Relaxed crystal structures

Mg2CdSe3 (Cc), relaxed in HSEsol:
{"group": "Cc", "cell": {"a": 7.303, "b": 12.648, "c": 7.311, "beta": 109.51}, "sites": [["Mg", "4a", 0, 0.0829, 0], ["Mg", "4a", 0.0018, 0.249, 0.5001], ["Cd", "4a", 0.0017, 0.4152, 0.0007], ["Se", "4a", 0.3716, 0.0866, 0.1195], ["Se", "4a", 0.3737, 0.2542, 0.6284], ["Se", "4a", 0.3836, 0.4167, 0.1285]]}

Mg5Cd3InSe9 (P1), relaxed in HSEsol:
{"group": "P1", "cell": {"a": 9.542, "b": 9.555, "c": 12.001, "alpha": 70.55, "beta": 70.51, "gamma": 84.34}, "sites": [["In", "1a", 0.86, 0.0251, 0.0674], ["In", "1a", 0.2515, 0.4163, 0.3359], ["Mg", "1a", 0.5793, 0.7461, 0.6656], ["Mg", "1a", 0.2673, 0.0854, 0.1698], ["Mg", "1a", 0.5806, 0.4226, 0.5002], ["Mg", "1a", 0.9138, 0.7355, 0.8263], ["Mg", "1a", 0.9193, 0.436, 0.1681], ["Mg", "1a", 0.258, 0.7484, 0.4989], ["Mg", "1a", 0.5695, 0.0807, 0.8259], ["Mg", "1a", 0.2518, 0.7509, 0.9973], ["Mg", "1a", 0.5878, 0.0919, 0.3335], ["Mg", "1a", 0.9128, 0.3943, 0.6784], ["Cd", "1a", 0.5862, 0.4179, 0.9952], ["Cd", "1a", 0.9256, 0.7547, 0.3343], ["Cd", "1a", 0.2238, 0.0789, 0.6828], ["Cd", "1a", 0.5915, 0.7609, 0.1613], ["Cd", "1a", 0.9103, 0.0803, 0.5057], ["Cd", "1a", 0.2346, 0.4052, 0.8392], ["Se", "1a", 0.0542, 0.2301, 0.8199], ["Se", "1a", 0.4141, 0.5857, 0.1253], ["Se", "1a", 0.7461, 0.9195, 0.458], ["Se", "1a", 0.4202, 0.2477, 0.9548], ["Se", "1a", 0.7526, 0.591, 0.2957], ["Se", "1a", 0.0839, 0.9078, 0.6202], ["Se", "1a", 0.0832, 0.593, 0.9556], ["Se", "1a", 0.4264, 0.9241, 0.2962], ["Se", "1a", 0.743, 0.2549, 0.6223], ["Se", "1a", 0.4126, 0.9131, 0.7845], ["Se", "1a", 0.7411, 0.2858, 0.1401], ["Se", "1a", 0.0873, 0.5725, 0.4696], ["Se", "1a", 0.7539, 0.5797, 0.7763], ["Se", "1a", 0.1252, 0.908, 0.1332], ["Se", "1a", 0.4114, 0.2509, 0.4652], ["Se", "1a", 0.7306, 0.8972, 0.9282], ["Se", "1a", 0.0886, 0.2563, 0.2879], ["Se", "1a", 0.4144, 0.5812, 0.6256]]}

Mg5Cd3GaSe9 (P1), relaxed in HSEsol:
{"group": "P1", "cell": {"a": 9.482, "b": 9.497, "c": 11.941, "alpha": 70.55, "beta": 70.52, "gamma": 84.21}, "sites": [["Ga", "1a", 0.8704, 0.0339, 0.0529], ["Ga", "1a", 0.2505, 0.4161, 0.3364], ["Mg", "1a", 0.58, 0.746, 0.6657], ["Mg", "1a", 0.2665, 0.0879, 0.1715], ["Mg", "1a", 0.5768, 0.4228, 0.4984], ["Mg", "1a", 0.913, 0.7357, 0.8283], ["Mg", "1a", 0.9221, 0.4344, 0.1696], ["Mg", "1a", 0.2581, 0.7446, 0.4968], ["Mg", "1a", 0.5695, 0.0799, 0.828], ["Mg", "1a", 0.2507, 0.7517, 1.0012], ["Mg", "1a", 0.587, 0.0942, 0.3328], ["Mg", "1a", 0.9137, 0.3948, 0.6748], ["Cd", "1a", 0.5881, 0.4154, 1.0003], ["Cd", "1a", 0.9281, 0.755, 0.3321], ["Cd", "1a", 0.225, 0.0792, 0.6788], ["Cd", "1a", 0.5857, 0.755, 0.1634], ["Cd", "1a", 0.9128, 0.0829, 0.504], ["Cd", "1a", 0.2339, 0.4041, 0.8403], ["Se", "1a", 0.054, 0.2292, 0.8184], ["Se", "1a", 0.404, 0.5747, 0.1379], ["Se", "1a", 0.7472, 0.9204, 0.4571], ["Se", "1a", 0.421, 0.2483, 0.9563], ["Se", "1a", 0.7526, 0.5909, 0.2953], ["Se", "1a", 0.0837, 0.9045, 0.6195], ["Se", "1a", 0.0839, 0.5935, 0.9568], ["Se", "1a", 0.4273, 0.9239, 0.2961], ["Se", "1a", 0.7398, 0.2549, 0.6218], ["Se", "1a", 0.412, 0.9129, 0.7855], ["Se", "1a", 0.7523, 0.2765, 0.1375], ["Se", "1a", 0.0952, 0.5643, 0.461], ["Se", "1a", 0.754, 0.5781, 0.7781], ["Se", "1a", 0.1187, 0.9178, 0.1298], ["Se", "1a", 0.4025, 0.2598, 0.4568], ["Se", "1a", 0.7297, 0.8963, 0.9337], ["Se", "1a", 0.0978, 0.2651, 0.2918], ["Se", "1a", 0.4138, 0.5808, 0.6263]]}

TlMg5Cd3Se9 (P1), relaxed in HSEsol:
{"group": "P1", "cell": {"a": 9.568, "b": 9.575, "c": 12.039, "alpha": 70.71, "beta": 70.72, "gamma": 84.21}, "sites": [["Tl", "1a", 0.8733, 0.0378, 0.0482], ["Tl", "1a", 0.2518, 0.4173, 0.3331], ["Mg", "1a", 0.5809, 0.7475, 0.6663], ["Mg", "1a", 0.268, 0.0842, 0.1686], ["Mg", "1a", 0.5843, 0.4247, 0.4991], ["Mg", "1a", 0.9134, 0.7351, 0.8268], ["Mg", "1a", 0.9178, 0.4357, 0.1669], ["Mg", "1a", 0.2596, 0.7519, 0.498], ["Mg", "1a", 0.5695, 0.0798, 0.8262], ["Mg", "1a", 0.2502, 0.7521, 0.9962], ["Mg", "1a", 0.5857, 0.0927, 0.3372], ["Mg", "1a", 0.914, 0.3984, 0.6736], ["Cd", "1a", 0.5894, 0.4147, 0.9936], ["Cd", "1a", 0.9256, 0.7549, 0.3362], ["Cd", "1a", 0.2277, 0.0796, 0.6786], ["Cd", "1a", 0.5861, 0.7555, 0.1641], ["Cd", "1a", 0.9108, 0.0806, 0.5047], ["Cd", "1a", 0.2418, 0.4117, 0.8347], ["Se", "1a", 0.0666, 0.2429, 0.8056], ["Se", "1a", 0.4167, 0.5863, 0.1191], ["Se", "1a", 0.7454, 0.9193, 0.4589], ["Se", "1a", 0.4203, 0.2469, 0.9546], ["Se", "1a", 0.754, 0.5932, 0.2946], ["Se", "1a", 0.0826, 0.9079, 0.6213], ["Se", "1a", 0.0827, 0.5921, 0.9557], ["Se", "1a", 0.4289, 0.9252, 0.2955], ["Se", "1a", 0.7433, 0.2535, 0.6232], ["Se", "1a", 0.4116, 0.9131, 0.7849], ["Se", "1a", 0.7344, 0.286, 0.1463], ["Se", "1a", 0.0867, 0.5775, 0.4706], ["Se", "1a", 0.7543, 0.5785, 0.7765], ["Se", "1a", 0.1274, 0.9011, 0.1386], ["Se", "1a", 0.415, 0.2512, 0.4671], ["Se", "1a", 0.7209, 0.8871, 0.9322], ["Se", "1a", 0.0846, 0.252, 0.2865], ["Se", "1a", 0.4188, 0.5856, 0.6224]]}

Bi2Mg15Cd8Se23 (P1), relaxed in HSEsol:
{"group": "P1", "cell": {"a": 8.546, "b": 12.729, "c": 12.043, "alpha": 90, "beta": 89.81, "gamma": 89.92}, "sites": [["Bi", "1a", 0.996, 0.0903, -0.0007], ["Bi", "1a", 0.9778, 0.6, 0.1297], ["Mg", "1a", 0.2559, 0.9119, 0.2539], ["Mg", "1a", 0.2501, 0.5815, 0.7507], ["Mg", "1a", 0.5014, 0.4184, -0.003], ["Mg", "1a", 0.2585, 0.2544, 0.2549], ["Mg", "1a", 0.0027, 0.7575, 0.9798], ["Mg", "1a", 0.5044, 0.7455, 0.9986], ["Mg", "1a", 0.2509, 0.2532, 0.7424], ["Mg", "1a", 0.4998, 0.0839, 0.4908], ["Mg", "1a", 0.7441, 0.915, 0.739], ["Mg", "1a", 0.7238, 0.5803, 0.2636], ["Mg", "1a", 0.0012, 0.4182, 0.5009], ["Mg", "1a", 0.7445, 0.2519, 0.7397], ["Mg", "1a", 0.4973, 0.7508, 0.5041], ["Mg", "1a", 0.0023, 0.7474, 0.4994], ["Mg", "1a", 0.7483, 0.2558, 0.2534], ["Cd", "1a", 0.0023, 0.4305, 0.9917], ["Cd", "1a", 0.2472, 0.5842, 0.2487], ["Cd", "1a", 0.2536, 0.9122, 0.7392], ["Cd", "1a", 0.5005, 0.0841, 0.0081], ["Cd", "1a", 0.4967, 0.4156, 0.5067], ["Cd", "1a", 0.7515, 0.5828, 0.7501], ["Cd", "1a", 0.7466, 0.9094, 0.2537], ["Cd", "1a", 0.0019, 0.0851, 0.4951], ["Se", "1a", 0.2633, 0.0854, 0.8662], ["Se", "1a", 0.4974, 0.9106, 0.1245], ["Se", "1a", 0.4959, 0.587, 0.6278], ["Se", "1a", 0.7435, 0.4091, 0.8688], ["Se", "1a", 0.5033, 0.2556, 0.1279], ["Se", "1a", 0.26, 0.7495, 0.8706], ["Se", "1a", 0.7457, 0.7581, 0.8687], ["Se", "1a", 0.497, 0.2412, 0.6228], ["Se", "1a", 0.2599, 0.413, 0.8682], ["Se", "1a", 0.5011, 0.5814, 0.122], ["Se", "1a", 0.5039, 0.9213, 0.6151], ["Se", "1a", 0.7282, 0.0829, 0.859], ["Se", "1a", 0.7485, 0.0859, 0.3692], ["Se", "1a", 0.9955, 0.9154, 0.6214], ["Se", "1a", 0.2491, 0.4146, 0.3806], ["Se", "1a", -0.0003, 0.2518, 0.6255], ["Se", "1a", 0.746, 0.7469, 0.3865], ["Se", "1a", 0.2542, 0.7541, 0.3834], ["Se", "1a", 0.005, 0.263, 0.1373], ["Se", "1a", 0.75, 0.4141, 0.3833], ["Se", "1a", 0.0062, 0.5832, 0.6249], ["Se", "1a", 0.007, 0.9106, 0.1273], ["Se", "1a", 0.2546, 0.0831, 0.3676]]}

Mg11Cd5In2Se18 (P1), no spin, relaxed in HSEsol:
{"group": "P1", "cell": {"a": 9.524, "b": 9.542, "c": 11.975, "alpha": 70.56, "beta": 70.53, "gamma": 84.37}, "sites": [["In", "1a", 0.8536, 0.0196, 0.0774], ["Mg", "1a", 0.2515, 0.4151, 0.3414], ["Mg", "1a", 0.5792, 0.7462, 0.6673], ["Mg", "1a", 0.2681, 0.0848, 0.1705], ["Mg", "1a", 0.58, 0.4224, 0.4975], ["Mg", "1a", 0.9106, 0.7348, 0.8288], ["Mg", "1a", 0.9182, 0.4366, 0.1691], ["Mg", "1a", 0.2572, 0.7474, 0.4967], ["Mg", "1a", 0.5684, 0.0775, 0.8289], ["Mg", "1a", 0.2544, 0.7494, 0.9982], ["Mg", "1a", 0.5857, 0.0981, 0.333], ["Mg", "1a", 0.9203, 0.3995, 0.6778], ["Cd", "1a", 0.5812, 0.4235, 0.9981], ["Cd", "1a", 0.9358, 0.7482, 0.3344], ["Cd", "1a", 0.231, 0.0909, 0.6794], ["Cd", "1a", 0.5826, 0.7528, 0.1601], ["In", "1a", 0.9149, 0.0832, 0.5004], ["Cd", "1a", 0.2346, 0.4051, 0.8393], ["Se", "1a", 0.0528, 0.2289, 0.8233], ["Se", "1a", 0.405, 0.5807, 0.1294], ["Se", "1a", 0.7513, 0.9218, 0.4566], ["Se", "1a", 0.4214, 0.2483, 0.9543], ["Se", "1a", 0.7528, 0.5946, 0.2955], ["Se", "1a", 0.0826, 0.9142, 0.6198], ["Se", "1a", 0.0832, 0.5939, 0.9551], ["Se", "1a", 0.429, 0.9238, 0.2963], ["Se", "1a", 0.7492, 0.2522, 0.6212], ["Se", "1a", 0.4121, 0.9134, 0.784], ["Se", "1a", 0.7423, 0.288, 0.1378], ["Se", "1a", 0.09, 0.5721, 0.4714], ["Se", "1a", 0.7525, 0.5794, 0.7771], ["Se", "1a", 0.1258, 0.9106, 0.1307], ["Se", "1a", 0.4148, 0.2527, 0.4642], ["Se", "1a", 0.7337, 0.9003, 0.9302], ["Se", "1a", 0.0876, 0.2551, 0.2904], ["Se", "1a", 0.4161, 0.5827, 0.6249]]}

Mg6Cd2InSe9 (P1), relaxed in HSEsol:
{"group": "P1", "cell": {"a": 9.431, "b": 9.445, "c": 11.978, "alpha": 71.97, "beta": 72.03, "gamma": 85.14}, "sites": [["In", "1a", 0.675, 0.506, 0.0227], ["In", "1a", 0.2523, 0.0849, 0.6676], ["Mg", "1a", 0.9177, 0.0736, 0.0014], ["Mg", "1a", 0.2455, 0.4173, 0.336], ["Mg", "1a", 0.5829, 0.7517, 0.6608], ["Mg", "1a", 0.2587, 0.0935, 0.1576], ["Mg", "1a", 0.5888, 0.4228, 0.5026], ["Mg", "1a", 0.9113, 0.7438, 0.837], ["Mg", "1a", 0.92, 0.4137, 0.1655], ["Mg", "1a", 0.2514, 0.7492, 0.4995], ["Mg", "1a", 0.5807, 0.0955, 0.8399], ["Mg", "1a", 0.2428, 0.7512, 0.0003], ["Mg", "1a", 0.5838, 0.0789, 0.3354], ["Mg", "1a", 0.9197, 0.4163, 0.6603], ["Cd", "1a", 0.922, 0.7515, 0.3301], ["Cd", "1a", 0.5767, 0.7577, 0.17], ["Cd", "1a", 0.916, 0.0883, 0.4958], ["Cd", "1a", 0.2691, 0.4112, 0.8423], ["Se", "1a", 0.0839, 0.2489, 0.7916], ["Se", "1a", 0.3906, 0.5923, 0.1347], ["Se", "1a", 0.7455, 0.9156, 0.4581], ["Se", "1a", 0.4388, 0.2595, 0.9661], ["Se", "1a", 0.7493, 0.5774, 0.2919], ["Se", "1a", 0.0852, 0.9146, 0.6279], ["Se", "1a", 0.0833, 0.5828, 0.9562], ["Se", "1a", 0.4068, 0.9243, 0.2973], ["Se", "1a", 0.7461, 0.2497, 0.6276], ["Se", "1a", 0.4192, 0.9187, 0.7915], ["Se", "1a", 0.7655, 0.2213, 0.1379], ["Se", "1a", 0.088, 0.5806, 0.4598], ["Se", "1a", 0.7651, 0.5977, 0.7601], ["Se", "1a", 0.0908, 0.9221, 0.1191], ["Se", "1a", 0.4191, 0.2521, 0.4594], ["Se", "1a", 0.7493, 0.919, 0.9524], ["Se", "1a", 0.0893, 0.2518, 0.2877], ["Se", "1a", 0.4156, 0.5853, 0.6217]]}

Mg6Cd2InSe9 (P1), relaxed in HSEsol:
{"group": "P1", "cell": {"a": 9.524, "b": 9.33, "c": 11.89, "alpha": 72.61, "beta": 71.13, "gamma": 83.84}, "sites": [["In", "1a", 0.5965, 0.4714, 0.0219], ["In", "1a", 0.6268, 0.7027, 0.1284], ["Mg", "1a", 0.9221, 0.0962, -0.0048], ["Mg", "1a", 0.2299, 0.3991, 0.3472], ["Mg", "1a", 0.5752, 0.754, 0.6659], ["Mg", "1a", 0.2726, 0.0777, 0.1592], ["Mg", "1a", 0.586, 0.4117, 0.4991], ["Mg", "1a", 0.9177, 0.7589, 0.8197], ["Mg", "1a", 0.9293, 0.4118, 0.1694], ["Mg", "1a", 0.2681, 0.7466, 0.4845], ["Mg", "1a", 0.5815, 0.096, 0.835], ["Mg", "1a", 0.2239, 0.7603, -0.008], ["Mg", "1a", 0.5811, 0.0705, 0.3266], ["Mg", "1a", 0.915, 0.4143, 0.6705], ["Cd", "1a", 0.9304, 0.7552, 0.3338], ["Cd", "1a", 0.2565, 0.084, 0.6625], ["Cd", "1a", 0.9143, 0.0768, 0.5024], ["Cd", "1a", 0.2601, 0.4203, 0.8376], ["Se", "1a", 0.0859, 0.2576, 0.7908], ["Se", "1a", 0.3408, 0.5781, 0.1387], ["Se", "1a", 0.7377, 0.9165, 0.461], ["Se", "1a", 0.4357, 0.2689, 0.9655], ["Se", "1a", 0.7651, 0.5734, 0.3017], ["Se", "1a", 0.0961, 0.9094, 0.6156], ["Se", "1a", 0.0631, 0.5885, 0.9554], ["Se", "1a", 0.4422, 0.8921, 0.2702], ["Se", "1a", 0.7468, 0.2538, 0.6279], ["Se", "1a", 0.4172, 0.9192, 0.7995], ["Se", "1a", 0.7505, 0.2513, 0.1309], ["Se", "1a", 0.0842, 0.5785, 0.4693], ["Se", "1a", 0.7448, 0.5923, 0.7856], ["Se", "1a", 0.0834, 0.9342, 0.1207], ["Se", "1a", 0.4227, 0.2501, 0.4483], ["Se", "1a", 0.7658, 0.9402, 0.9402], ["Se", "1a", 0.0874, 0.2315, 0.2904], ["Se", "1a", 0.4206, 0.5851, 0.6201]]}
